Relaxed structures: InAs/In0.5Al0.5As0.75Sb0.25 on In0.75Al0.25As(001)

Each layer is strained to the substrate's lattice, and an alloy is one quasirandom cell.

A superlattice of the two layers (Al12As43In36Sb5), relaxed in r2SCAN:
96
Lattice="8.4584 0 0 0 8.4584 0 0 0 36.5887" pbc="T T T"
In 4.257 8.425 0.73
In 8.438 8.436 0.666
In 0.012 4.252 0.753
In 4.228 4.266 0.785
As 2.102 8.454 2.24
As 2.111 4.237 2.318
As 6.358 4.253 2.313
As 6.366 8.436 2.288
In 2.113 2.096 3.833
In 6.352 2.11 3.832
In 2.11 6.366 3.846
In 6.355 6.35 3.877
As 0.003 2.11 5.398
As 4.232 2.109 5.39
As 0.012 6.35 5.422
As 4.224 6.351 5.407
In 0.003 0.007 6.968
In 4.23 0.005 6.962
In 0.005 4.224 6.962
In 4.227 4.226 6.956
As 2.117 0.002 8.52
As 6.345 0.002 8.515
As 2.116 4.228 8.524
As 6.345 4.229 8.518
In 2.113 2.111 10.078
In 6.348 2.11 10.074
In 2.112 6.348 10.079
In 6.349 6.35 10.075
As 0 2.098 11.639
As 4.231 2.106 11.624
As 4.232 6.353 11.628
As 8.457 6.361 11.646
In 0.005 0.004 13.236
In 4.224 0.004 13.196
In 4.238 4.227 13.162
In 8.452 4.224 13.172
As 2.121 4.226 14.701
As 6.34 4.216 14.727
As 2.135 0.003 14.793
As 6.322 0.013 14.775
In 6.317 2.134 16.332
In 2.139 2.159 16.309
In 2.137 6.299 16.297
In 6.32 6.324 16.283
As 0.009 2.14 17.841
As 8.45 6.319 17.799
As 4.217 2.231 17.935
As 4.238 6.219 17.889
In 0.054 8.44 19.32
In 4.18 8.435 19.321
Al 4.239 4.247 19.384
In 8.426 4.249 19.41
As 2.217 4.327 20.802
As 6.219 4.233 20.921
As 2.114 8.351 20.918
Sb 6.348 0.003 21.038
In 2.13 2.144 22.29
Al 2.141 6.302 22.286
Al 6.309 2.254 22.421
Al 6.305 6.211 22.42
As 0.04 6.214 23.653
As 4.281 2.131 23.83
As 8.387 2.232 23.766
As 4.175 6.323 23.758
Al 4.144 4.232 25.141
Al 4.16 8.453 25.122
Al 0.086 4.255 25.159
In 0.032 8.42 25.168
As 2.13 4.204 26.527
As 2.231 0.028 26.63
Sb 6.33 4.303 26.646
Sb 6.205 8.389 26.778
In 2.237 6.299 28.107
In 2.163 2.168 28.209
Al 6.182 6.293 28.34
In 6.322 2.164 28.425
Sb 8.416 6.329 29.693
As 0.078 2.147 29.827
As 4.252 6.197 29.835
As 4.171 2.244 29.941
In 4.171 8.422 31.282
In 0.096 0.05 31.369
Al 4.225 4.249 31.398
In 0.004 4.198 31.456
As 6.232 4.22 32.922
As 2.232 4.331 32.867
Sb 6.335 0.019 33.007
As 2.156 8.351 32.951
In 2.163 2.134 34.341
Al 2.141 6.315 34.338
Al 6.311 2.245 34.426
Al 6.331 6.223 34.391
As 0.018 6.298 35.677
As 4.224 6.318 35.723
As 8.384 2.158 35.763
As 4.32 2.143 35.851
